Relaxed structures from a DFT study of a free-standing (001) film of 6 cation layers cut from polar orthorhombic (Pca21) Hf0.5Zr0.5O2; polar axis c, Hf and Zr in alternate planes, 1×2 cell, with 2 × (OH⁻ added on the positive face and H⁺ added on the negative face), doped with 2 Y for Hf and 1 O vacancy per 53 Å² cell

They can include metastable forms, forms that only their symmetry keeps from distorting, and reference structures, such as a clean host or a free molecule. Many lattices were held, and may come from another functional. Learned potentials proposed many of the starting structures, and made any amorphous part.

A film (4 H, 10 Hf, 49 O, 2 Y and 12 Zr atoms), relaxed in r2SCAN+rVV10:
77
Lattice="5.0381 0 0 -0.0032 10.4978 0 0 0 30.6" pbc="T T F"
H 1.426 1.887 7.023
O 2.051 1.248 7.396
O 2.615 4.18 7.449
H 3.383 4.79 7.404
O 4.617 5.988 8.076
O 0.543 8.612 8.164
O 0.22 3.202 8.307
O 4.316 0.583 8.681
Zr 3.471 2.439 8.688
Hf 1.12 4.906 8.766
Hf 1.106 10.433 8.801
Zr 3.989 7.707 8.87
O 2.292 6.487 9.738
O 2.696 9.184 9.763
O 2.11 1.304 10.007
O 2.616 3.863 9.995
O 0.32 4.629 10.678
O 4.616 7.206 10.683
O 0.376 9.817 10.728
O 4.441 2.085 10.828
Hf 3.633 0.228 11.128
Zr 1.427 8.056 11.149
Hf 3.556 5.362 11.215
Zr 1.233 2.772 11.302
O 2.271 6.592 12.398
O 2.747 9.228 12.375
O 2.243 1.312 12.481
O 2.662 4 12.498
O 4.605 0.618 13.101
O 4.594 5.859 13.096
O 0.431 8.472 13.104
O 0.38 3.262 13.228
Zr 3.641 2.397 13.723
Zr 3.701 7.683 13.695
Hf 1.306 10.28 13.696
Hf 1.303 5.07 13.768
O 2.255 1.197 14.978
O 2.706 3.854 15.003
O 2.291 6.473 14.962
O 2.697 9.101 14.956
O 4.584 1.93 15.638
O 4.631 7.162 15.582
O 0.321 9.797 15.572
O 0.381 4.58 15.66
Zr 1.301 2.742 16.239
Hf 3.671 5.407 16.229
Zr 1.316 8.043 16.227
Hf 3.619 0.131 16.25
O 2.247 1.344 17.479
O 2.732 3.987 17.5
O 2.316 6.594 17.48
O 2.645 9.242 17.517
O 4.609 0.658 18.076
O 4.646 5.871 18.149
O 0.299 8.5 18.118
O 0.367 3.309 18.239
Zr 3.632 2.418 18.737
Hf 1.413 5.111 18.658
Hf 1.237 10.25 18.791
Zr 3.651 7.646 18.886
O 2.222 1.194 19.923
O 2.138 6.432 20.009
O 2.552 3.826 20.085
O 2.663 9.137 20.058
O 4.557 1.929 20.597
O 4.511 7.101 20.726
O 0.244 9.874 20.698
Zr 3.475 0.211 21.245
Zr 1.274 2.641 21.274
Y 1.339 7.987 21.443
Y 3.559 5.339 21.478
O 0.434 4.339 21.904
O 2.428 1.613 22.461
O 2.83 9.327 22.714
H 1.437 5.644 22.882
O 2.121 6.344 22.854
H 2.628 9.7 23.577

A film (4 H, 10 Hf, 49 O, 2 Y and 12 Zr atoms), relaxed in r2SCAN+rVV10:
77
Lattice="5.0381 0 0 -0.0032 10.4978 0 0 0 30.5" pbc="T T F"
H 1.406 1.876 6.979
O 2.032 1.236 7.349
O 2.597 4.166 7.401
H 3.365 4.776 7.355
O 4.6 5.976 8.029
O 0.526 8.598 8.113
O 0.202 3.19 8.257
O 4.3 0.569 8.629
Zr 3.455 2.425 8.64
Hf 1.103 4.893 8.717
Zr 3.974 7.694 8.823
Hf 1.089 10.418 8.752
O 2.276 6.473 9.692
O 2.68 9.17 9.715
O 2.6 3.849 9.947
O 2.094 1.289 9.959
O 0.304 4.614 10.63
O 4.601 7.192 10.636
O 0.358 9.801 10.677
O 4.425 2.07 10.778
Hf 3.617 0.213 11.08
Zr 1.411 8.042 11.102
Hf 3.541 5.348 11.167
Zr 1.217 2.758 11.252
O 2.731 9.215 12.328
O 2.228 1.299 12.433
O 2.646 3.986 12.45
O 2.256 6.579 12.353
O 4.578 5.845 13.049
O 4.591 0.605 13.054
O 0.415 8.459 13.056
O 0.364 3.248 13.177
Zr 3.687 7.67 13.649
Hf 1.292 10.267 13.649
Zr 3.626 2.385 13.674
Hf 1.288 5.055 13.72
O 2.242 1.184 14.928
O 2.274 6.458 14.92
O 2.683 9.087 14.908
O 2.69 3.84 14.953
O 4.615 7.151 15.537
O 0.311 9.781 15.525
O 4.57 1.918 15.593
O 0.36 4.563 15.605
Hf 3.608 0.117 16.198
Zr 1.291 2.732 16.189
Hf 3.656 5.394 16.185
Zr 1.305 8.025 16.182
O 2.238 1.329 17.426
O 2.712 3.979 17.449
O 2.298 6.578 17.447
O 2.636 9.229 17.467
O 4.6 0.639 18.027
O 4.639 5.856 18.094
O 0.294 8.49 18.071
O 0.367 3.291 18.195
Hf 1.398 5.095 18.638
Zr 3.628 2.412 18.679
Hf 1.231 10.24 18.731
Zr 3.648 7.629 18.835
O 2.214 1.183 19.866
O 2.589 3.808 20.013
O 2.139 6.418 19.989
O 2.656 9.128 20.013
O 4.548 1.911 20.546
O 4.52 7.1 20.644
O 0.232 9.865 20.66
Zr 3.467 0.207 21.187
Zr 1.27 2.644 21.178
Y 3.559 5.334 21.429
Y 1.322 7.984 21.377
O 0.468 4.402 21.644
O 2.412 1.638 22.406
O 2.726 9.424 22.726
O 2.408 6.58 22.868
H 2.385 10.044 23.382
H 2.814 7.158 23.521

A film (4 H, 10 Hf, 49 O, 2 Y and 12 Zr atoms), relaxed in r2SCAN+rVV10:
77
Lattice="5.0381 0 0 -0.0032 10.4978 0 0 0 30.6" pbc="T T F"
H 1.433 2.013 7.007
O 2.056 1.376 7.386
O 2.618 4.31 7.444
H 3.385 4.922 7.4
O 4.618 6.119 8.069
O 0.552 8.734 8.16
O 0.224 3.333 8.303
O 4.321 0.708 8.659
Zr 3.477 2.566 8.68
Hf 1.114 0.061 8.788
Hf 1.121 5.039 8.758
Zr 3.995 7.837 8.869
O 2.295 6.615 9.735
O 2.701 9.312 9.755
O 2.114 1.428 9.998
O 2.617 3.993 9.989
O 0.319 4.765 10.674
O 4.617 7.333 10.685
O 0.376 9.941 10.714
O 4.444 2.211 10.799
Hf 3.64 0.356 11.117
Zr 1.43 8.184 11.141
Hf 3.549 5.49 11.214
Zr 1.235 2.903 11.284
O 2.265 6.726 12.395
O 2.751 9.357 12.364
O 2.249 1.447 12.48
O 2.657 4.128 12.495
O 4.617 0.749 13.077
O 4.569 5.995 13.119
O 0.434 8.598 13.108
O 0.357 3.405 13.175
Zr 3.653 2.514 13.714
Hf 1.266 5.186 13.75
Zr 3.701 7.834 13.701
Hf 1.328 10.418 13.696
O 2.261 6.594 14.947
O 2.72 9.238 14.931
O 2.287 1.326 15.007
O 2.666 3.972 14.989
O 0.338 9.911 15.514
O 4.655 2.08 15.584
O 0.343 4.716 15.651
O 4.595 7.273 15.688
Hf 3.571 5.46 16.149
Hf 3.698 0.323 16.235
Zr 1.319 8.178 16.2
Zr 1.345 2.895 16.34
O 2.707 9.411 17.441
O 2.805 4.157 17.517
O 2.381 6.708 17.53
O 2.397 1.513 17.561
O 4.792 0.801 18.018
O 0.39 8.666 18.018
O 0.438 3.51 18.18
Zr 3.677 7.908 18.677
Hf 1.408 10.434 18.81
Zr 3.835 2.474 18.935
Hf 1.512 5.147 18.927
O 4.76 6.183 18.941
O 2.923 4.009 20.03
O 2.794 9.189 19.958
O 2.357 1.274 20.084
O 2.443 6.672 20.2
O 0.373 9.696 20.505
O 4.743 1.995 20.733
O 0.641 4.653 20.788
Zr 4.003 5.57 21.126
Zr 1.443 8.204 21.348
Y 3.659 0.12 21.493
Y 1.623 2.838 21.49
O 4.805 7.197 21.885
O 3.017 4.531 22.644
O 2.387 9.158 22.666
O 2.488 1.466 22.993
H 2.145 0.77 23.564
H 3.126 4.609 23.593

A film (4 H, 10 Hf, 49 O, 2 Y and 12 Zr atoms), relaxed in r2SCAN+rVV10:
77
Lattice="5.0381 0 0 -0.0032 10.4978 0 0 0 30.6" pbc="T T F"
H 1.513 1.853 7.015
O 2.133 1.219 7.404
H 3.456 4.766 7.41
O 2.689 4.155 7.457
O 4.694 5.962 8.081
O 0.604 8.596 8.155
O 0.294 3.177 8.315
O 4.392 0.564 8.716
Zr 3.546 2.419 8.697
Hf 1.194 4.881 8.776
Hf 1.183 10.405 8.808
Zr 4.063 7.679 8.874
O 2.367 6.462 9.742
O 2.768 9.157 9.762
O 2.183 1.282 10.016
O 2.694 3.839 10.003
O 0.399 4.601 10.689
O 4.694 7.179 10.685
O 0.454 9.786 10.731
O 4.516 2.071 10.854
Hf 3.716 0.205 11.128
Hf 3.635 5.336 11.223
Zr 1.504 8.029 11.156
Zr 1.319 2.746 11.315
O 2.349 6.565 12.404
O 2.827 9.204 12.378
O 2.327 1.284 12.492
O 2.741 3.977 12.509
O 4.697 0.595 13.091
O 4.674 5.826 13.097
O 0.509 8.445 13.104
O 0.48 3.228 13.259
Zr 3.746 2.363 13.717
Zr 3.773 7.659 13.706
Hf 1.387 10.244 13.699
Hf 1.377 5.052 13.786
O 2.365 1.165 14.985
O 2.802 3.821 15.001
O 2.361 6.445 14.961
O 2.768 9.08 14.974
O 4.71 7.118 15.548
O 0.372 9.794 15.552
O 4.68 1.911 15.663
O 0.459 4.519 15.718
Zr 1.448 2.674 16.171
Hf 3.733 5.388 16.245
Zr 1.369 8.045 16.228
Hf 3.704 0.122 16.323
O 2.275 1.353 17.511
O 2.707 3.952 17.542
O 2.369 6.608 17.461
O 2.679 9.252 17.546
O 0.306 8.522 18.042
O 4.656 0.705 18.145
O 4.698 5.871 18.054
Hf 1.422 5.123 18.68
Zr 3.674 7.671 18.832
Zr 3.584 2.363 18.906
O 0.355 3.379 18.892
Hf 1.244 10.197 18.925
O 2.139 1.224 20.021
O 2.227 6.415 19.983
O 2.676 9.017 20.077
O 2.616 3.916 20.195
O 4.639 6.959 20.578
O 0.299 9.726 20.7
O 4.43 1.883 20.779
Zr 1.071 2.8 21.114
Zr 3.586 5.442 21.378
Y 3.446 0.07 21.482
Y 1.389 7.861 21.501
O 0.235 4.415 21.861
O 2.066 1.78 22.636
O 2.628 6.383 22.697
O 2.578 9.201 22.99
H 1.957 1.866 23.585
H 2.907 8.504 23.568

A film (4 H, 10 Hf, 49 O, 2 Y and 12 Zr atoms), relaxed in r2SCAN+rVV10:
77
Lattice="5.0381 0 0 -0.0032 10.4978 0 0 0 30.6" pbc="T T F"
H 1.492 1.96 6.983
O 2.108 1.33 7.384
O 2.663 4.268 7.438
H 3.43 4.878 7.392
O 4.665 6.079 8.066
O 0.586 8.704 8.148
O 0.269 3.293 8.302
O 4.366 0.674 8.683
Zr 3.52 2.531 8.68
Hf 1.16 0.023 8.791
Hf 1.168 4.998 8.755
Zr 4.037 7.797 8.862
O 2.34 6.579 9.732
O 2.742 9.273 9.747
O 2.158 1.395 9.995
O 2.666 3.957 9.985
O 0.369 4.724 10.668
O 4.664 7.299 10.676
O 0.426 9.904 10.72
O 4.488 2.179 10.82
Hf 3.685 0.319 11.114
Zr 1.478 8.144 11.142
Hf 3.605 5.454 11.209
Zr 1.283 2.867 11.288
O 2.32 6.684 12.396
O 2.796 9.318 12.356
O 2.293 1.405 12.469
O 2.71 4.093 12.49
O 4.654 0.706 13.088
O 4.642 5.955 13.092
O 0.482 8.56 13.112
O 0.425 3.359 13.203
Zr 3.695 2.49 13.707
Zr 3.75 7.774 13.693
Hf 1.365 10.377 13.682
Hf 1.342 5.156 13.762
O 2.756 9.2 14.921
O 2.31 1.293 14.974
O 2.745 3.946 14.995
O 2.333 6.555 14.962
O 4.657 2.023 15.591
O 4.648 7.257 15.631
O 0.39 9.886 15.56
O 0.403 4.676 15.65
Hf 3.705 0.254 16.207
Zr 1.368 8.118 16.19
Zr 1.367 2.85 16.251
Hf 3.677 5.463 16.255
O 2.746 9.324 17.439
O 2.347 1.434 17.499
O 2.746 4.071 17.504
O 2.31 6.682 17.5
O 4.698 0.74 18.051
O 0.412 8.595 18.109
O 0.408 3.366 18.154
O 4.629 5.973 18.231
Hf 1.376 5.123 18.743
Zr 3.7 7.813 18.706
Hf 1.372 10.423 18.726
Zr 3.742 2.455 18.85
O 2.732 9.192 19.913
O 2.256 1.293 20.013
O 2.778 4.006 19.987
O 2.257 6.584 20.061
O 0.371 9.892 20.547
O 0.432 4.7 20.654
O 4.556 2.057 20.76
O 4.557 7.298 20.869
Zr 3.742 5.459 21.064
Zr 1.357 8.246 21.124
Y 3.536 0.13 21.445
Y 1.431 2.818 21.374
O 2.301 8.998 22.59
O 2.811 4.62 22.691
O 2.3 1.463 22.918
H 1.927 0.79 23.497
H 2.998 4.459 23.617

A film (4 H, 10 Hf, 49 O, 2 Y and 12 Zr atoms), relaxed in r2SCAN+rVV10:
77
Lattice="5.0381 0 0 -0.0032 10.4978 0 0 0 30.5" pbc="T T F"
H 1.598 1.956 6.984
O 2.237 1.313 7.328
O 2.834 4.225 7.386
H 3.604 4.833 7.35
O 4.831 6.03 8.029
O 0.789 8.633 8.134
O 0.429 3.257 8.254
O 4.53 0.619 8.482
Zr 3.686 2.46 8.609
Hf 1.346 4.95 8.701
Hf 1.305 10.485 8.723
Zr 4.199 7.758 8.806
O 2.512 6.529 9.658
O 2.914 9.238 9.728
O 2.332 1.328 9.949
O 2.829 3.889 9.932
O 0.559 4.674 10.641
O 4.83 7.234 10.61
O 0.551 9.878 10.643
O 4.664 2.086 10.715
Hf 3.81 0.261 11.119
Hf 3.782 5.396 11.113
Zr 1.615 8.134 11.077
Zr 1.423 2.788 11.243
O 2.476 6.623 12.291
O 2.916 9.272 12.34
O 2.426 1.364 12.442
O 2.887 4.024 12.419
O 4.766 5.873 13.042
O 0.577 8.518 13.001
O 4.785 0.694 13.09
O 0.511 3.365 13.169
Hf 1.552 5.166 13.533
Zr 3.794 2.44 13.718
Zr 3.888 7.703 13.685
Hf 1.489 10.298 13.696
O 2.371 1.279 14.948
O 2.317 6.492 14.873
O 2.847 9.041 14.9
O 2.59 3.885 14.958
O 4.792 7.1 15.501
O 0.566 9.788 15.499
O 4.715 2.225 15.654
Zr 1.443 8.007 16.155
Y 3.757 0.13 16.295
Zr 1.485 2.726 16.318
Y 3.711 5.299 16.294
O 0.652 4.608 16.942
O 2.138 1.316 17.637
O 2.487 6.597 17.623
O 2.616 9.197 17.603
O 2.882 3.796 17.818
O 0.217 8.492 17.927
O 4.613 0.78 18.307
Hf 1.427 5.035 18.848
Hf 1.182 10.178 18.785
Zr 3.623 7.828 18.926
Zr 3.555 2.314 19.098
O 0.336 3.324 19.373
O 4.736 6.04 19.473
O 2.116 1.056 20.139
O 2.406 9.037 20.099
O 2.294 6.542 20.166
O 2.601 3.896 20.445
O 4.939 9.344 20.496
O 4.45 1.567 21.067
Zr 1.021 2.692 21.315
Hf 3.776 5.495 21.367
Hf 3.295 10.389 21.386
Zr 1.347 7.841 21.589
O 0.108 4.238 22.134
O 4.611 7.135 22.053
O 2.189 1.481 22.648
O 2.21 6.045 22.666
O 2.303 9.205 22.651
H 1.463 5.419 22.754
H 1.927 1.162 23.516

A film (4 H, 10 Hf, 49 O, 2 Y and 12 Zr atoms), relaxed in r2SCAN+rVV10:
77
Lattice="5.0381 0 0 -0.0032 10.4978 0 0 0 30.5" pbc="T T F"
H 1.505 1.981 7.013
O 2.119 1.349 7.414
O 2.664 4.27 7.433
H 3.432 4.878 7.372
O 4.695 6.089 8.033
O 0.584 8.761 8.162
O 0.264 3.297 8.31
Zr 3.515 2.557 8.698
Hf 1.17 0.06 8.834
O 4.372 0.711 8.782
Hf 1.178 5.004 8.76
Zr 4.043 7.795 8.829
O 2.356 6.599 9.673
O 2.767 9.302 9.747
O 2.172 1.431 10.04
O 2.671 3.964 9.981
O 4.702 7.321 10.628
O 0.401 4.73 10.681
O 0.466 9.952 10.776
O 4.507 2.194 10.957
Hf 3.708 0.333 11.136
Zr 1.507 8.178 11.106
Hf 3.622 5.46 11.192
Zr 1.314 2.889 11.362
O 2.362 6.761 12.309
O 2.855 9.332 12.374
O 2.308 1.382 12.519
O 2.793 4.039 12.476
O 4.546 5.966 12.991
O 0.568 8.564 13.132
O 4.689 0.684 13.237
O 0.436 3.345 13.335
Zr 3.724 2.493 13.712
Y 1.394 5.321 13.749
Zr 3.824 7.753 13.656
Hf 1.429 10.355 13.722
O 2.411 1.247 15.043
O 2.568 6.66 15.018
O 2.881 9.202 14.99
O 2.693 3.847 15.101
O 0.001 6.971 15.421
O 0.494 9.836 15.689
O 4.732 2.074 15.796
Hf 3.776 0.199 16.247
Zr 1.525 8.01 16.189
Y 3.782 5.326 16.342
Zr 1.515 2.738 16.364
O 0.72 4.612 16.993
O 2.275 1.271 17.593
O 2.83 9.259 17.568
O 2.582 6.596 17.709
O 2.94 3.772 17.879
O 0.388 8.379 18.005
O 4.669 0.697 18.193
Hf 1.289 10.16 18.669
Hf 1.53 5.023 18.901
Zr 3.745 7.822 19.009
Zr 3.642 2.261 19.088
O 0.403 3.271 19.359
O 4.886 6.047 19.63
O 2.156 1.003 20.082
O 2.35 8.992 20.051
O 2.446 6.497 20.23
O 2.656 3.83 20.479
O 4.859 9.158 20.524
O 4.511 1.443 20.995
Zr 1.068 2.611 21.294
Hf 3.282 10.298 21.356
Hf 3.834 5.427 21.466
Zr 1.339 7.734 21.579
O 0.137 4.095 22.173
O 4.69 7.004 22.246
O 2.236 1.38 22.614
O 2.309 9.099 22.615
O 2.235 5.949 22.705
H 1.495 5.329 22.834
H 1.975 1.073 23.487

A film (4 H, 10 Hf, 49 O, 2 Y and 12 Zr atoms), relaxed in r2SCAN+rVV10:
77
Lattice="5.0381 0 0 -0.0032 10.4978 0 0 0 30.7" pbc="T T F"
H 1.594 1.935 7.016
O 2.232 1.291 7.359
O 2.826 4.208 7.424
H 3.597 4.816 7.389
O 4.822 6.005 8.063
O 0.774 8.611 8.152
O 0.421 3.237 8.277
O 4.521 0.595 8.528
Zr 3.681 2.442 8.643
Hf 1.337 4.926 8.738
Hf 1.3 10.458 8.749
Zr 4.192 7.733 8.838
O 2.502 6.505 9.696
O 2.903 9.209 9.749
O 2.318 1.306 9.979
O 2.818 3.866 9.97
O 4.821 7.207 10.644
O 4.658 2.075 10.724
O 0.551 4.649 10.682
O 0.545 9.842 10.664
Hf 3.813 0.245 11.131
Zr 1.607 8.102 11.104
Hf 3.774 5.37 11.156
Zr 1.417 2.763 11.279
O 2.468 6.599 12.328
O 2.909 9.249 12.362
O 2.429 1.344 12.471
O 2.885 3.999 12.46
O 4.798 0.683 13.046
O 0.564 8.49 13.035
O 4.76 5.859 13.098
O 0.516 3.336 13.221
Hf 1.549 5.137 13.579
Zr 3.858 7.695 13.709
Hf 1.482 10.286 13.695
Zr 3.802 2.399 13.756
O 2.247 6.492 14.91
O 2.812 9.036 14.94
O 2.394 1.213 14.983
O 2.619 3.862 15.019
O 0.493 9.804 15.455
O 4.735 2.072 15.628
O 4.703 7.133 15.566
Zr 1.354 8.061 16.14
Zr 1.477 2.647 16.285
Y 3.764 0.093 16.413
Y 3.66 5.366 16.412
O 0.518 4.359 16.906
O 2.184 6.658 17.574
O 2.449 9.227 17.635
O 2.137 1.335 17.732
O 2.725 3.85 17.927
O 5.029 8.847 17.978
O 4.65 1.07 18.427
O 4.591 6.162 18.447
Hf 1.214 5.094 18.744
Zr 3.495 7.777 18.804
Hf 1.123 10.302 18.89
Zr 3.396 2.405 19.234
O 4.871 3.936 19.896
O 2.196 6.475 20.103
O 2.462 9.097 20.129
O 2.029 1.156 20.272
O 2.3 3.867 20.561
O 0.011 9.593 20.798
O 4.649 6.958 21.082
O 4.341 1.702 21.164
Hf 3.685 5.253 21.291
Zr 1.356 7.912 21.444
Hf 3.265 10.457 21.48
Zr 0.836 2.829 21.612
O 4.814 4.207 22.552
O 2.294 6.192 22.616
O 2.369 9.151 22.69
O 2.054 1.52 22.808
H 2.49 6.315 23.548
H 1.844 1.184 23.684

A film (4 H, 10 Hf, 49 O, 2 Y and 12 Zr atoms), relaxed in r2SCAN+rVV10:
77
Lattice="5.0381 0 0 -0.0032 10.4978 0 0 0 30.5" pbc="T T F"
H 1.575 1.953 6.982
O 2.212 1.309 7.326
O 2.807 4.225 7.388
H 3.578 4.832 7.354
O 4.804 6.02 8.034
O 0.746 8.637 8.106
O 0.404 3.253 8.252
O 4.502 0.619 8.498
Zr 3.663 2.46 8.61
Hf 1.322 4.944 8.706
Hf 1.279 10.478 8.715
Zr 4.169 7.754 8.795
O 2.481 6.528 9.651
O 2.878 9.231 9.702
O 2.303 1.324 9.947
O 2.806 3.883 9.935
O 4.802 7.233 10.6
O 0.52 9.864 10.635
O 4.642 2.092 10.717
O 0.544 4.664 10.654
Hf 3.785 0.259 11.109
Hf 3.765 5.396 11.109
Zr 1.589 8.132 11.067
Zr 1.409 2.771 11.247
O 2.446 6.62 12.278
O 2.886 9.259 12.306
O 2.408 1.356 12.442
O 2.881 4.013 12.425
O 4.749 5.88 13.007
O 0.549 8.507 13.046
O 4.767 0.71 13.055
O 0.524 3.353 13.213
Hf 1.518 5.166 13.502
Zr 3.793 2.428 13.71
Zr 3.827 7.705 13.679
Hf 1.46 10.296 13.717
O 2.346 1.345 14.944
O 2.311 6.415 14.856
O 2.88 9.106 14.851
O 2.654 3.945 15.009
O 4.618 6.975 15.543
O 0.531 9.908 15.495
O 4.695 2.222 15.66
Y 1.394 8.014 16.188
Y 3.731 0.158 16.304
Zr 1.462 2.733 16.292
Zr 3.641 5.332 16.256
O 0.477 4.677 16.86
O 2.143 1.378 17.643
O 2.567 6.502 17.592
O 2.832 3.878 17.717
O 2.644 9.235 17.667
O 0.248 8.531 18.164
O 4.621 0.818 18.348
Hf 1.39 5.1 18.834
Zr 3.584 7.827 18.895
Hf 1.216 10.257 18.865
Zr 3.57 2.393 19.057
O 0.377 3.353 19.287
O 4.666 6.001 19.405
O 2.208 6.633 20.136
O 2.166 1.165 20.152
O 2.569 9.133 20.158
O 2.603 4.008 20.372
O 0.117 9.652 20.729
O 4.427 1.781 21.065
Zr 1.055 2.789 21.286
Hf 3.78 5.593 21.322
Hf 3.391 0.029 21.435
Zr 1.416 8.022 21.615
O 4.625 7.278 21.858
O 0.155 4.382 22.062
O 2.2 1.623 22.663
H 1.491 5.557 22.707
O 2.246 6.179 22.66
O 2.418 9.341 22.712
H 1.917 1.287 23.518

A film (4 H, 10 Hf, 49 O, 2 Y and 12 Zr atoms), relaxed in r2SCAN+rVV10:
77
Lattice="5.0381 0 0 -0.0032 10.4978 0 0 0 30.7" pbc="T T F"
H 1.547 1.926 7.021
O 2.155 1.302 7.442
H 3.463 4.859 7.445
O 2.696 4.247 7.493
O 4.707 6.057 8.125
O 0.595 8.707 8.194
O 0.308 3.269 8.384
Zr 3.549 2.522 8.741
O 4.404 0.674 8.802
Hf 1.207 4.982 8.822
Hf 1.198 0.006 8.859
Zr 4.069 7.772 8.923
O 2.377 6.564 9.779
O 2.775 9.257 9.79
O 2.196 1.392 10.049
O 2.717 3.946 10.043
O 0.42 4.71 10.737
O 4.7 7.283 10.74
O 0.475 9.893 10.792
O 4.524 2.171 10.957
Hf 3.728 0.301 11.165
Zr 1.517 8.127 11.209
Hf 3.651 5.434 11.274
Zr 1.335 2.853 11.361
O 2.364 6.658 12.437
O 2.853 9.294 12.393
O 2.34 1.369 12.51
O 2.762 4.071 12.548
O 4.692 0.666 13.228
O 4.683 5.916 13.178
O 0.532 8.549 13.173
O 0.501 3.331 13.295
Zr 3.755 2.472 13.738
Zr 3.785 7.759 13.737
Hf 1.395 5.145 13.847
Hf 1.437 10.353 13.752
O 2.807 9.148 14.945
O 2.328 1.35 14.99
O 2.821 3.884 15.029
O 2.307 6.615 14.991
O 4.703 2.144 15.745
O 4.668 7.345 15.678
O 0.618 9.934 15.705
O 0.604 4.657 15.778
Zr 1.456 2.815 16.183
Zr 1.393 8.099 16.202
Y 3.759 0.213 16.313
Y 3.697 5.438 16.357
O 2.673 9.262 17.639
O 2.204 1.432 17.684
O 2.207 6.71 17.709
O 2.413 3.954 18
O 0.243 8.755 18.245
O 4.697 6.049 18.298
O 4.658 1.019 18.485
Hf 1.307 10.404 18.736
Zr 3.625 7.778 18.78
Hf 1.313 5.348 19.122
Zr 3.407 2.427 19.208
O 4.939 3.826 19.877
O 2.45 9.131 20.148
O 2.055 1.165 20.25
O 2.667 6.535 20.233
O 2.39 3.871 20.687
O 0.254 6.357 20.867
O 4.396 1.582 21.158
O 4.948 9.213 21.277
Hf 3.849 5.125 21.43
Zr 1.476 7.913 21.535
Zr 0.919 2.679 21.594
Hf 3.305 10.394 21.552
O 4.949 4.008 22.641
O 2.646 6.256 22.734
O 2.12 1.396 22.826
O 2.416 9.124 22.796
H 1.843 0.996 23.655
H 2.778 6.358 23.679

A film (4 H, 10 Hf, 49 O, 2 Y and 12 Zr atoms), relaxed in r2SCAN+rVV10:
77
Lattice="5.0381 0 0 -0.0032 10.4978 0 0 0 30.9" pbc="T T F"
H 0.55 8.837 6.976
O 2.903 4.378 7.898
H 3.627 5.056 7.859
O 0.427 9.103 7.889
O 3.19 1.048 8.112
O 4.87 6.119 8.367
O 0.58 3.013 8.593
Y 1.19 0.409 9.008
Zr 3.661 2.649 9.06
Zr 1.211 4.952 9.086
Y 4.007 7.975 9.232
O 2.29 6.568 10.148
O 2.534 9.341 10.205
O 2.65 3.947 10.446
O 2.376 1.471 10.482
O 0.069 9.598 10.618
O 4.817 1.726 10.713
O 0.215 4.501 10.933
O 4.666 7.138 11.136
Hf 3.622 0.2 11.521
Zr 1.371 8.116 11.506
Zr 1.294 2.818 11.641
Hf 3.57 5.461 11.592
O 2.235 6.636 12.808
O 2.683 9.28 12.803
O 2.282 1.37 12.92
O 2.682 4.034 12.924
O 4.684 0.711 13.34
O 0.351 8.606 13.44
O 0.337 3.312 13.508
O 4.595 5.905 13.51
Zr 3.65 2.45 14.14
Hf 1.291 5.096 14.144
Zr 3.673 7.713 14.065
Hf 1.313 10.343 14.12
O 2.294 1.212 15.419
O 2.273 6.492 15.37
O 2.69 9.126 15.369
O 2.703 3.877 15.459
O 4.651 1.903 15.949
O 0.338 4.588 15.989
O 4.615 7.203 15.959
O 0.32 9.836 15.994
Zr 1.305 2.777 16.643
Hf 3.651 5.437 16.632
Zr 1.304 8.05 16.614
Hf 3.638 0.188 16.678
O 2.288 1.411 17.949
O 2.296 6.65 17.899
O 2.67 9.284 17.914
O 2.73 4.059 18.068
O 0.32 3.273 18.382
O 4.69 6.009 18.413
O 0.313 8.588 18.525
O 4.602 0.746 18.562
Hf 1.271 5.062 19.149
Zr 3.656 7.685 19.145
Hf 1.271 10.37 19.144
Zr 3.677 2.529 19.323
O 2.202 1.166 20.442
O 2.247 6.476 20.431
O 2.603 9.097 20.384
O 4.898 4.303 20.487
O 2.386 3.895 20.807
O 0.14 9.688 21.136
O 4.528 1.81 21.204
O 4.658 7.017 21.185
Hf 3.372 0.068 21.682
Hf 3.675 5.349 21.721
Zr 1.397 8.061 21.688
Zr 0.863 3.006 21.92
O 2.441 9.285 22.911
O 2.208 1.661 22.986
O 4.778 4.225 23.011
O 2.224 6.361 22.971
H 2.08 1.366 23.893
H 2.288 6.464 23.924

A film (4 H, 10 Hf, 49 O, 2 Y and 12 Zr atoms), relaxed in r2SCAN+rVV10:
77
Lattice="5.0381 0 0 -0.0032 10.4978 0 0 0 30.8" pbc="T T F"
H 0.771 8.484 6.995
H 3.663 4.969 7.727
O 2.938 4.291 7.768
O 0.645 8.881 7.858
O 3.887 0.829 8.215
O 4.879 6.067 8.278
O 0.659 3.015 8.587
Y 0.987 0.317 8.933
Zr 3.76 2.612 8.979
Zr 1.278 4.969 9.001
Y 3.994 7.951 9.131
O 2.325 6.543 10.042
O 2.514 9.297 10.133
O 2.33 1.434 10.252
O 2.736 3.932 10.343
O 0.045 9.601 10.535
O 4.76 1.788 10.753
O 0.302 4.545 10.861
O 4.674 7.142 11.023
Hf 3.563 0.194 11.395
Zr 1.381 8.089 11.423
Zr 1.34 2.821 11.504
Hf 3.617 5.441 11.502
O 2.261 6.62 12.697
O 2.685 9.272 12.707
O 2.274 1.355 12.761
O 2.709 4.017 12.816
O 4.656 0.664 13.267
O 0.368 8.576 13.344
O 0.365 3.289 13.397
O 4.615 5.894 13.407
Zr 3.676 2.424 14.01
Hf 1.311 5.07 14.033
Zr 3.68 7.704 13.967
Hf 1.305 10.33 14.012
O 2.303 1.201 15.284
O 2.723 3.859 15.343
O 2.284 6.476 15.257
O 2.696 9.112 15.262
O 4.66 1.89 15.834
O 0.356 4.576 15.877
O 4.621 7.189 15.855
O 0.333 9.821 15.891
Zr 1.318 2.761 16.521
Hf 3.663 5.416 16.519
Zr 1.315 8.031 16.506
Hf 3.643 0.175 16.556
O 2.296 1.39 17.823
O 2.306 6.628 17.785
O 2.683 9.266 17.799
O 2.741 4.039 17.953
O 0.332 3.253 18.263
O 4.7 5.989 18.3
O 4.609 0.728 18.445
O 0.326 8.566 18.414
Hf 1.279 5.04 19.033
Zr 3.665 7.666 19.03
Hf 1.28 10.352 19.023
Zr 3.69 2.51 19.206
O 2.212 1.147 20.319
O 2.255 6.457 20.314
O 2.61 9.078 20.266
O 4.903 4.281 20.369
O 2.392 3.877 20.691
O 0.146 9.669 21.019
O 4.535 1.79 21.089
O 4.664 6.997 21.067
Hf 3.378 0.048 21.562
Hf 3.681 5.329 21.603
Zr 1.403 8.042 21.569
Zr 0.869 2.987 21.805
O 2.447 9.264 22.792
O 2.21 1.637 22.867
O 4.784 4.207 22.894
O 2.227 6.338 22.852
H 2.078 1.334 23.77
H 2.287 6.437 23.805
